Relaxed surfaces of Co2PdNb4Se12 (C2/m)

Miller indices refer to the conventional cell with roughly a = 13.4 Å, b = 3.4 Å, c = 19.4 Å, beta = 108.2°. A slab's termination, or an adsorbate's site, needn't be the most stable one. Unless it was free, the lattice is the bulk crystal's, which may come from another functional.

A (20-1) slab (2 Co, 4 Nb, 1 Pd and 12 Se atoms), relaxed in RPBE:
19
Lattice="3.4095 0 0 1.7047 18.2539 0 0 0 19.8735" pbc="T T F"
Se 3.409 13.922 7.26
Se 1.705 11.038 7.434
Se 1.705 16.918 7.833
Se 3.409 8.176 8.638
Se 3.409 2.154 8.718
Co 1.705 13.059 8.686
Nb 3.409 15.515 9.249
Nb 3.409 10.791 9.355
Se 1.705 5.119 9.472
Pd 0 0 9.937
Se 3.409 13.135 10.401
Nb 1.705 7.463 10.518
Nb 1.705 2.739 10.625
Co 3.409 5.195 11.187
Se 1.705 10.077 11.235
Se 1.705 16.1 11.155
Se 3.409 1.336 12.04
Se 3.409 7.216 12.439
Se 1.705 4.332 12.613

A (20-1) slab with H added as an adsorbate (4 Co, 1 H, 8 Nb, 2 Pd and 24 Se atoms), relaxed in RPBE with the first 20 atoms held:
39
Lattice="6.819 0 0 1.7047 18.2539 0 0 0 19.8735" pbc="T T F"
Se 3.409 13.922 6.01
Se 6.819 13.922 6.01
Se 1.705 11.038 6.184
Se 5.114 11.038 6.184
Se 1.705 16.918 6.583
Se 5.114 16.918 6.583
Se 3.409 8.176 7.388
Se 6.819 8.176 7.388
Co 1.705 13.059 7.436
Co 5.114 13.059 7.436
Se 3.409 2.154 7.468
Se 6.819 2.154 7.468
Nb 3.409 15.515 7.999
Nb 6.819 15.515 7.999
Nb 3.409 10.791 8.105
Nb 6.819 10.791 8.105
Se 1.705 5.119 8.222
Se 5.114 5.119 8.222
Pd 0 0 8.687
Pd 3.409 0 8.687
H 1.705 0.005 8.699
Se 6.819 13.134 9.15
Se 3.409 13.137 9.15
Nb 1.705 7.473 9.268
Nb 5.114 7.474 9.267
Nb 1.705 2.733 9.38
Nb 5.114 2.751 9.374
Co 3.41 5.194 9.938
Co 6.819 5.194 9.938
Se 1.693 16.078 9.909
Se 5.126 16.078 9.909
Se 1.705 10.077 9.989
Se 5.114 10.077 9.989
Se 3.426 1.356 10.804
Se 6.802 1.356 10.804
Se 3.409 7.216 11.189
Se 6.819 7.216 11.189
Se 1.705 4.335 11.36
Se 5.114 4.346 11.366

A (20-1) slab with H added as an adsorbate (4 Co, 1 H, 8 Nb, 2 Pd and 24 Se atoms), relaxed in RPBE with the first 20 atoms held:
39
Lattice="6.819 0 0 1.7047 18.2539 0 0 0 19.8735" pbc="T T F"
Se 3.409 13.922 6.01
Se 6.819 13.922 6.01
Se 1.705 11.038 6.184
Se 5.114 11.038 6.184
Se 1.705 16.918 6.583
Se 5.114 16.918 6.583
Se 3.409 8.176 7.388
Se 6.819 8.176 7.388
Co 1.705 13.059 7.436
Co 5.114 13.059 7.436
Se 3.409 2.154 7.468
Se 6.819 2.154 7.468
Nb 3.409 15.515 7.999
Nb 6.819 15.515 7.999
Nb 3.409 10.791 8.105
Nb 6.819 10.791 8.105
Se 1.705 5.119 8.222
Se 5.114 5.119 8.222
Pd 0 0 8.687
Pd 3.409 0 8.687
Se 3.409 13.127 9.154
Se 6.819 13.127 9.153
Nb 1.705 7.489 9.256
Nb 5.114 7.502 9.257
Nb 1.704 2.737 9.368
Nb 5.114 2.734 9.371
Co 3.412 5.19 9.944
Co 6.817 5.195 9.945
Se 1.706 16.097 9.896
Se 5.113 16.097 9.896
Se 1.705 10.078 9.997
Se 5.114 10.085 9.999
Se 3.437 1.321 10.779
Se 6.791 1.32 10.779
Se 3.42 7.244 11.178
Se 6.808 7.246 11.179
H 1.705 2.88 11.341
Se 5.115 4.332 11.363
Se 1.705 4.528 11.43

A (20-1) slab with OH added as an adsorbate (4 Co, 1 H, 8 Nb, 1 O, 2 Pd and 24 Se atoms), relaxed in RPBE with the first 20 atoms held:
40
Lattice="6.819 0 0 1.7047 18.2539 0 0 0 19.8735" pbc="T T F"
Se 3.409 13.922 6.01
Se 6.819 13.922 6.01
Se 1.705 11.038 6.184
Se 5.114 11.038 6.184
Se 1.705 16.918 6.583
Se 5.114 16.918 6.583
Se 3.409 8.176 7.388
Se 6.819 8.176 7.388
Co 1.705 13.059 7.436
Co 5.114 13.059 7.436
Se 3.409 2.154 7.468
Se 6.819 2.154 7.468
Nb 3.409 15.515 7.999
Nb 6.819 15.515 7.999
Nb 3.409 10.791 8.105
Nb 6.819 10.791 8.105
Se 1.705 5.119 8.222
Se 5.114 5.119 8.222
Pd 0 0 8.687
Pd 3.409 0 8.687
Se 3.413 13.123 9.159
Se 6.815 13.122 9.159
Nb 5.114 7.37 9.308
Nb 1.704 7.456 9.265
Nb 1.705 2.731 9.373
Nb 5.114 2.722 9.374
Co 3.407 5.171 9.95
Co 6.821 5.172 9.949
Se 5.115 9.963 9.878
Se 1.705 16.097 9.901
Se 5.114 16.097 9.9
Se 1.706 10.064 9.995
Se 3.409 1.328 10.789
Se 6.82 1.328 10.789
Se 3.395 7.181 11.21
Se 6.831 7.182 11.209
Se 1.704 4.301 11.371
Se 5.115 4.301 11.368
O 5.154 10.651 11.627
H 4.222 10.631 11.922

A (20-1) slab with O added as an adsorbate (4 Co, 8 Nb, 1 O, 2 Pd and 24 Se atoms), relaxed in RPBE with the first 20 atoms held:
39
Lattice="6.819 0 0 1.7047 18.2539 0 0 0 19.8735" pbc="T T F"
Se 3.409 13.922 6.01
Se 6.819 13.922 6.01
Se 1.705 11.038 6.184
Se 5.114 11.038 6.184
Se 1.705 16.918 6.583
Se 5.114 16.918 6.583
Se 3.409 8.176 7.388
Se 6.819 8.176 7.388
Co 1.705 13.059 7.436
Co 5.114 13.059 7.436
Se 3.409 2.154 7.468
Se 6.819 2.154 7.468
Nb 3.409 15.515 7.999
Nb 6.819 15.515 7.999
Nb 3.409 10.791 8.105
Nb 6.819 10.791 8.105
Se 1.705 5.119 8.222
Se 5.114 5.119 8.222
Pd 0 0 8.687
Pd 3.409 0 8.687
Nb 1.705 7.49 9.245
Se 3.41 13.133 9.151
Se 6.819 13.135 9.151
Nb 5.115 7.482 9.263
Nb 1.706 2.745 9.379
Nb 5.117 2.759 9.459
Se 1.705 16.097 9.91
Se 5.113 16.097 9.91
Co 3.416 5.249 9.953
Co 6.813 5.25 9.953
Se 1.705 10.102 9.988
Se 5.114 10.093 9.988
Se 3.372 1.285 10.749
Se 6.862 1.283 10.749
Se 3.382 7.319 11.176
Se 6.848 7.32 11.177
Se 1.706 4.337 11.364
Se 5.115 4.815 11.54
O 5.123 3.064 11.688

A (20-1) slab with O added as an adsorbate (4 Co, 8 Nb, 1 O, 2 Pd and 24 Se atoms), relaxed in RPBE with the first 20 atoms held:
39
Lattice="6.819 0 0 1.7047 18.2539 0 0 0 19.8735" pbc="T T F"
Se 3.409 13.922 6.01
Se 6.819 13.922 6.01
Se 1.705 11.038 6.184
Se 5.114 11.038 6.184
Se 1.705 16.918 6.583
Se 5.114 16.918 6.583
Se 3.409 8.176 7.388
Se 6.819 8.176 7.388
Co 1.705 13.059 7.436
Co 5.114 13.059 7.436
Se 3.409 2.154 7.468
Se 6.819 2.154 7.468
Nb 3.409 15.515 7.999
Nb 6.819 15.515 7.999
Nb 3.409 10.791 8.105
Nb 6.819 10.791 8.105
Se 1.705 5.119 8.222
Se 5.114 5.119 8.222
Pd 0 0 8.687
Pd 3.409 0 8.687
Se 3.409 13.136 9.15
Se 6.819 13.136 9.15
Nb 1.705 2.701 9.337
Nb 1.705 7.471 9.272
Nb 5.115 7.471 9.267
Nb 5.115 2.75 9.398
Se 1.704 16.103 9.907
Se 5.115 16.103 9.907
Co 3.427 5.221 9.964
Co 6.802 5.222 9.965
Se 1.705 10.081 9.988
Se 5.115 10.084 9.986
Se 3.407 1.332 10.798
Se 6.822 1.332 10.799
Se 3.415 7.251 11.191
Se 6.814 7.251 11.194
Se 1.705 4.357 11.275
Se 5.115 4.345 11.386
O 1.707 4.286 12.938

A (20-1) slab with O added as an adsorbate (4 Co, 8 Nb, 1 O, 2 Pd and 24 Se atoms), relaxed in RPBE with the first 20 atoms held:
39
Lattice="6.819 0 0 1.7047 18.2539 0 0 0 19.8735" pbc="T T F"
Se 3.409 13.922 6.01
Se 6.819 13.922 6.01
Se 1.705 11.038 6.184
Se 5.114 11.038 6.184
Se 1.705 16.918 6.583
Se 5.114 16.918 6.583
Se 3.409 8.176 7.388
Se 6.819 8.176 7.388
Co 1.705 13.059 7.436
Co 5.114 13.059 7.436
Se 3.409 2.154 7.468
Se 6.819 2.154 7.468
Nb 3.409 15.515 7.999
Nb 6.819 15.515 7.999
Nb 3.409 10.791 8.105
Nb 6.819 10.791 8.105
Se 1.705 5.119 8.222
Se 5.114 5.119 8.222
Pd 0 0 8.687
Pd 3.409 0 8.687
Se 3.408 13.137 9.149
Se 6.82 13.136 9.149
Nb 1.705 7.471 9.257
Nb 5.115 7.472 9.257
Nb 1.67 2.598 9.49
Nb 5.15 2.598 9.49
O 3.41 3.448 9.882
Co 6.819 5.233 9.932
Se 1.705 16.105 9.905
Se 5.114 16.08 9.9
Se 1.7 10.095 9.981
Se 5.119 10.095 9.981
Co 3.411 5.263 10.072
Se 3.409 0.984 10.902
Se 6.819 1.233 10.923
Se 3.41 7.33 11.195
Se 6.819 7.279 11.17
Se 1.546 4.423 11.485
Se 5.274 4.422 11.486

A (20-1) slab (4 Co, 8 Nb, 2 Pd and 24 Se atoms), relaxed in RPBE with the first 20 atoms held:
38
Lattice="6.819 0 0 1.7047 18.2539 0 0 0 19.8735" pbc="T T F"
Se 3.409 13.922 6.01
Se 6.819 13.922 6.01
Se 1.705 11.038 6.184
Se 5.114 11.038 6.184
Se 1.705 16.918 6.583
Se 5.114 16.918 6.583
Se 3.409 8.176 7.388
Se 6.819 8.176 7.388
Co 1.705 13.059 7.436
Co 5.114 13.059 7.436
Se 3.409 2.154 7.468
Se 6.819 2.154 7.468
Nb 3.409 15.515 7.999
Nb 6.819 15.515 7.999
Nb 3.409 10.791 8.105
Nb 6.819 10.791 8.105
Se 1.705 5.119 8.222
Se 5.114 5.119 8.222
Pd 0 0 8.687
Pd 3.409 0 8.687
Se 3.409 13.135 9.151
Se 6.819 13.135 9.151
Nb 1.704 7.465 9.27
Nb 5.114 7.468 9.265
Nb 1.705 2.743 9.377
Nb 5.114 2.743 9.376
Co 3.411 5.195 9.937
Co 6.818 5.195 9.937
Se 1.705 16.102 9.908
Se 5.114 16.102 9.908
Se 1.704 10.074 9.987
Se 5.114 10.076 9.988
Se 3.409 1.336 10.79
Se 6.819 1.336 10.789
Se 3.41 7.218 11.188
Se 6.818 7.217 11.188
Se 1.705 4.335 11.365
Se 5.114 4.333 11.364

A (20-1) slab with CO added as an adsorbate (1 C, 4 Co, 8 Nb, 1 O, 2 Pd and 24 Se atoms), relaxed in RPBE with the first 20 atoms held:
40
Lattice="6.819 0 0 1.7047 18.2539 0 0 0 19.8735" pbc="T T F"
Se 3.409 13.922 6.01
Se 6.819 13.922 6.01
Se 1.705 11.038 6.184
Se 5.114 11.038 6.184
Se 1.705 16.918 6.583
Se 5.114 16.918 6.583
Se 3.409 8.176 7.388
Se 6.819 8.176 7.388
Co 1.705 13.059 7.436
Co 5.114 13.059 7.436
Se 3.409 2.154 7.468
Se 6.819 2.154 7.468
Nb 3.409 15.515 7.999
Nb 6.819 15.515 7.999
Nb 3.409 10.791 8.105
Nb 6.819 10.791 8.105
Se 1.705 5.119 8.222
Se 5.114 5.119 8.222
Pd 0 0 8.687
Pd 3.409 0 8.687
Se 3.409 13.135 9.151
Se 6.819 13.135 9.15
Nb 1.705 7.467 9.267
Nb 5.114 7.467 9.267
Nb 1.705 2.744 9.377
Nb 5.114 2.744 9.376
Co 3.409 5.196 9.938
Co 6.819 5.196 9.938
Se 1.705 16.102 9.907
Se 5.114 16.102 9.907
Se 1.705 10.076 9.987
Se 5.114 10.076 9.987
Se 3.41 1.337 10.79
Se 6.819 1.337 10.79
Se 3.41 7.22 11.187
Se 6.819 7.22 11.187
Se 1.705 4.335 11.365
Se 5.114 4.335 11.365
C 6.519 14.179 13.654
O 6.43 14.862 14.561

A (20-1) slab with C added as an adsorbate (1 C, 4 Co, 8 Nb, 2 Pd and 24 Se atoms), relaxed in RPBE with the first 20 atoms held:
39
Lattice="6.819 0 0 1.7047 18.2539 0 0 0 19.8735" pbc="T T F"
Se 3.409 13.922 6.01
Se 6.819 13.922 6.01
Se 1.705 11.038 6.184
Se 5.114 11.038 6.184
Se 1.705 16.918 6.583
Se 5.114 16.918 6.583
Se 3.409 8.176 7.388
Se 6.819 8.176 7.388
Co 1.705 13.059 7.436
Co 5.114 13.059 7.436
Se 3.409 2.154 7.468
Se 6.819 2.154 7.468
Nb 3.409 15.515 7.999
Nb 6.819 15.515 7.999
Nb 3.409 10.791 8.105
Nb 6.819 10.791 8.105
Se 1.705 5.119 8.222
Se 5.114 5.119 8.222
Pd 0 0 8.687
Pd 3.409 0 8.687
Se 6.817 13.143 9.15
Se 3.411 13.138 9.15
Nb 5.099 7.485 9.33
Nb 5.15 2.739 9.371
Nb 1.733 2.773 9.357
Nb 1.8 7.521 9.42
Co 3.495 5.027 9.825
Se 1.706 16.102 9.903
Se 5.112 16.103 9.902
Co 6.816 5.23 9.952
Se 1.686 10.146 9.995
Se 5.128 10.112 9.996
Se 3.419 1.356 10.779
Se 6.859 1.37 10.795
C 2.653 6.264 10.868
Se 6.753 7.282 11.219
Se 5.139 4.339 11.363
Se 1.744 4.581 11.489
Se 3.469 7.825 11.55

A (20-1) slab with C added as an adsorbate (1 C, 4 Co, 8 Nb, 2 Pd and 24 Se atoms), relaxed in RPBE with the first 20 atoms held:
39
Lattice="6.819 0 0 1.7047 18.2539 0 0 0 19.8735" pbc="T T F"
Se 3.409 13.922 6.01
Se 6.819 13.922 6.01
Se 1.705 11.038 6.184
Se 5.114 11.038 6.184
Se 1.705 16.918 6.583
Se 5.114 16.918 6.583
Se 3.409 8.176 7.388
Se 6.819 8.176 7.388
Co 1.705 13.059 7.436
Co 5.114 13.059 7.436
Se 3.409 2.154 7.468
Se 6.819 2.154 7.468
Nb 3.409 15.515 7.999
Nb 6.819 15.515 7.999
Nb 3.409 10.791 8.105
Nb 6.819 10.791 8.105
Se 1.705 5.119 8.222
Se 5.114 5.119 8.222
Pd 0 0 8.687
Pd 3.409 0 8.687
Nb 5.114 2.745 9.244
Se 3.409 13.129 9.153
Se 6.819 13.129 9.153
Nb 1.705 7.488 9.278
Nb 5.114 7.465 9.277
Nb 1.705 2.774 9.403
Se 1.708 16.091 9.896
Se 5.111 16.091 9.896
Co 3.411 5.132 9.951
Co 6.817 5.132 9.951
Se 1.705 10.076 9.997
Se 5.114 10.063 9.995
Se 3.421 1.3 10.933
Se 6.807 1.3 10.932
Se 3.413 7.183 11.193
Se 6.816 7.184 11.193
C 5.115 2.291 11.344
Se 1.704 4.35 11.398
Se 5.115 4.274 11.496

A (20-1) slab with C added as an adsorbate (1 C, 4 Co, 8 Nb, 2 Pd and 24 Se atoms), relaxed in RPBE with the first 20 atoms held:
39
Lattice="6.819 0 0 1.7047 18.2539 0 0 0 19.8735" pbc="T T F"
Se 3.409 13.922 6.01
Se 6.819 13.922 6.01
Se 1.705 11.038 6.184
Se 5.114 11.038 6.184
Se 1.705 16.918 6.583
Se 5.114 16.918 6.583
Se 3.409 8.176 7.388
Se 6.819 8.176 7.388
Co 1.705 13.059 7.436
Co 5.114 13.059 7.436
Se 3.409 2.154 7.468
Se 6.819 2.154 7.468
Nb 3.409 15.515 7.999
Nb 6.819 15.515 7.999
Nb 3.409 10.791 8.105
Nb 6.819 10.791 8.105
Se 1.705 5.119 8.222
Se 5.114 5.119 8.222
Pd 0 0 8.687
Pd 3.409 0 8.687
Se 3.409 13.134 9.15
Se 6.82 13.133 9.151
Nb 1.703 7.441 9.267
Nb 5.117 7.44 9.268
C 3.412 3.114 9.365
Nb 1.494 2.596 9.489
Nb 5.331 2.598 9.495
Co 3.409 5.02 9.931
Se 1.705 16.097 9.899
Se 5.114 16.102 9.899
Co 6.82 5.135 9.95
Se 1.705 10.071 9.982
Se 5.114 10.07 9.982
Se 3.413 1.232 10.832
Se 6.824 1.104 10.996
Se 3.409 7.126 11.17
Se 6.82 7.186 11.181
Se 1.655 4.296 11.442
Se 5.165 4.301 11.445

A (20-1) slab with N added as an adsorbate (4 Co, 1 N, 8 Nb, 2 Pd and 24 Se atoms), relaxed in RPBE with the first 20 atoms held:
39
Lattice="6.819 0 0 1.7047 18.2539 0 0 0 19.8735" pbc="T T F"
Se 3.409 13.922 6.01
Se 6.819 13.922 6.01
Se 1.705 11.038 6.184
Se 5.114 11.038 6.184
Se 1.705 16.918 6.583
Se 5.114 16.918 6.583
Se 3.409 8.176 7.388
Se 6.819 8.176 7.388
Co 1.705 13.059 7.436
Co 5.114 13.059 7.436
Se 3.409 2.154 7.468
Se 6.819 2.154 7.468
Nb 3.409 15.515 7.999
Nb 6.819 15.515 7.999
Nb 3.409 10.791 8.105
Nb 6.819 10.791 8.105
Se 1.705 5.119 8.222
Se 5.114 5.119 8.222
Pd 0 0 8.687
Pd 3.409 0 8.687
Se 3.405 13.133 9.152
Se 6.824 13.134 9.152
Nb 5.114 7.481 9.276
N 1.705 10.082 9.267
Nb 1.705 2.749 9.364
Nb 5.114 2.729 9.38
Nb 1.704 8.01 9.411
Co 3.422 5.146 9.933
Co 6.807 5.146 9.933
Se 1.706 16.1 9.909
Se 5.113 16.1 9.909
Se 5.114 10.103 9.974
Se 3.41 1.327 10.79
Se 6.819 1.327 10.79
Se 3.418 7.135 11.188
Se 6.811 7.135 11.189
Se 1.704 9.982 11.174
Se 1.705 4.329 11.365
Se 5.114 4.295 11.388

A (20-1) slab with N added as an adsorbate (4 Co, 1 N, 8 Nb, 2 Pd and 24 Se atoms), relaxed in RPBE with the first 20 atoms held:
39
Lattice="6.819 0 0 1.7047 18.2539 0 0 0 19.8735" pbc="T T F"
Se 3.409 13.922 6.01
Se 6.819 13.922 6.01
Se 1.705 11.038 6.184
Se 5.114 11.038 6.184
Se 1.705 16.918 6.583
Se 5.114 16.918 6.583
Se 3.409 8.176 7.388
Se 6.819 8.176 7.388
Co 1.705 13.059 7.436
Co 5.114 13.059 7.436
Se 3.409 2.154 7.468
Se 6.819 2.154 7.468
Nb 3.409 15.515 7.999
Nb 6.819 15.515 7.999
Nb 3.409 10.791 8.105
Nb 6.819 10.791 8.105
Se 1.705 5.119 8.222
Se 5.114 5.119 8.222
Pd 0 0 8.687
Pd 3.409 0 8.687
Se 3.409 13.14 9.147
Se 6.82 13.147 9.145
Nb 1.698 2.7 9.39
Nb 5.116 2.704 9.389
Nb 1.784 7.584 9.428
Nb 5.051 7.614 9.415
Co 3.405 4.782 9.906
Se 1.705 16.096 9.913
Se 5.114 16.103 9.911
Co 6.819 5.244 9.953
Se 1.681 10.184 9.997
Se 5.141 10.198 10.004
N 3.438 6.625 10.155
Se 3.408 1.286 10.805
Se 6.816 1.296 10.803
Se 6.816 7.231 11.258
Se 1.668 4.269 11.405
Se 5.148 4.272 11.402
Se 3.403 7.854 11.609
